Relaxed crystal structures

CrTiS2 (P21/m), relaxed in r2SCAN:
{"group": "P2_1/m", "cell": {"a": 6.015, "b": 3.433, "c": 6.023, "beta": 91.11}, "sites": [["Cr", "2e", 0.0025, 0.25, 0.2749], ["Ti", "2e", 0.5032, 0.25, 0.2142], ["S", "2e", 0.2374, 0.25, 0.91], ["S", "2e", 0.7318, 0.25, 0.5872]]}

ScCrS3 (R-3), relaxed in r2SCAN:
{"group": "R-3", "cell": {"a": 6.247, "c": 16.934}, "sites": [["Sc", "6c", 0, 0, 0.3482], ["Cr", "6c", 0, 0, 0.1594], ["S", "18f", 0.3175, 0.0151, 0.2457]]}

CrPuS3 (Pnma), relaxed in r2SCAN:
{"group": "Pnma", "cell": {"a": 7.647, "b": 3.747, "c": 13.04}, "sites": [["Pu", "4c", 0.4048, 0.25, 0.8303], ["Cr", "4c", 0.1539, 0.25, 0.0535], ["S", "4c", 0.3077, 0.25, 0.2113], ["S", "4c", 0.1611, 0.25, 0.4977], ["S", "4c", 0.0208, 0.25, 0.8887]]}

AcCrS3 (Pnma), relaxed in r2SCAN:
{"group": "Pnma", "cell": {"a": 8.065, "b": 3.89, "c": 13.486}, "sites": [["Ac", "4c", 0.4152, 0.25, 0.8297], ["Cr", "4c", 0.1563, 0.25, 0.053], ["S", "4c", 0.2979, 0.25, 0.2098], ["S", "4c", 0.1708, 0.25, 0.496], ["S", "4c", 0.0144, 0.25, 0.8977]]}

Cr3Zr4S8 (P-3m1), relaxed in r2SCAN:
{"group": "P-3m1", "cell": {"a": 7.085, "c": 6.21}, "sites": [["Zr", "1a", 0, 0, 0], ["Zr", "3e", 0.5, 0, 0], ["Cr", "3f", 0.5, 0, 0.5], ["S", "2d", "1/3", "2/3", 0.7389], ["S", "6i", 0.1674, 0.8326, 0.2609]]}

CrZrS2 (P-3m1), relaxed in r2SCAN:
{"group": "P-3m1", "cell": {"a": 3.542, "c": 6.301}, "sites": [["Zr", "1a", 0, 0, 0], ["Cr", "1b", 0, 0, 0.5], ["S", "2d", "1/3", "2/3", 0.2612]]}

Cr3Hf4S8 (C2/m), relaxed in r2SCAN:
{"group": "C2/m", "cell": {"a": 12.202, "b": 7.061, "c": 8.703, "beta": 134.75}, "sites": [["Cr", "2b", 0, 0.5, 0], ["Cr", "4e", 0.25, 0.25, 0], ["Hf", "4i", 0.2451, 0, 0.4897], ["Hf", "4h", 0, 0.2515, 0.5], ["S", "4i", 0.2887, 0, 0.2425], ["S", "4i", 0.7894, 0, 0.2478], ["S", "8j", 0.5391, 0.2462, 0.2457]]}

CrNpS3 (Pnma), relaxed in r2SCAN:
{"group": "Pnma", "cell": {"a": 7.707, "b": 3.75, "c": 13.041}, "sites": [["Np", "4c", 0.4037, 0.25, 0.8276], ["Cr", "4c", 0.1559, 0.25, 0.0514], ["S", "4c", 0.3087, 0.25, 0.2096], ["S", "4c", 0.1613, 0.25, 0.4959], ["S", "4c", 0.0181, 0.25, 0.8889]]}
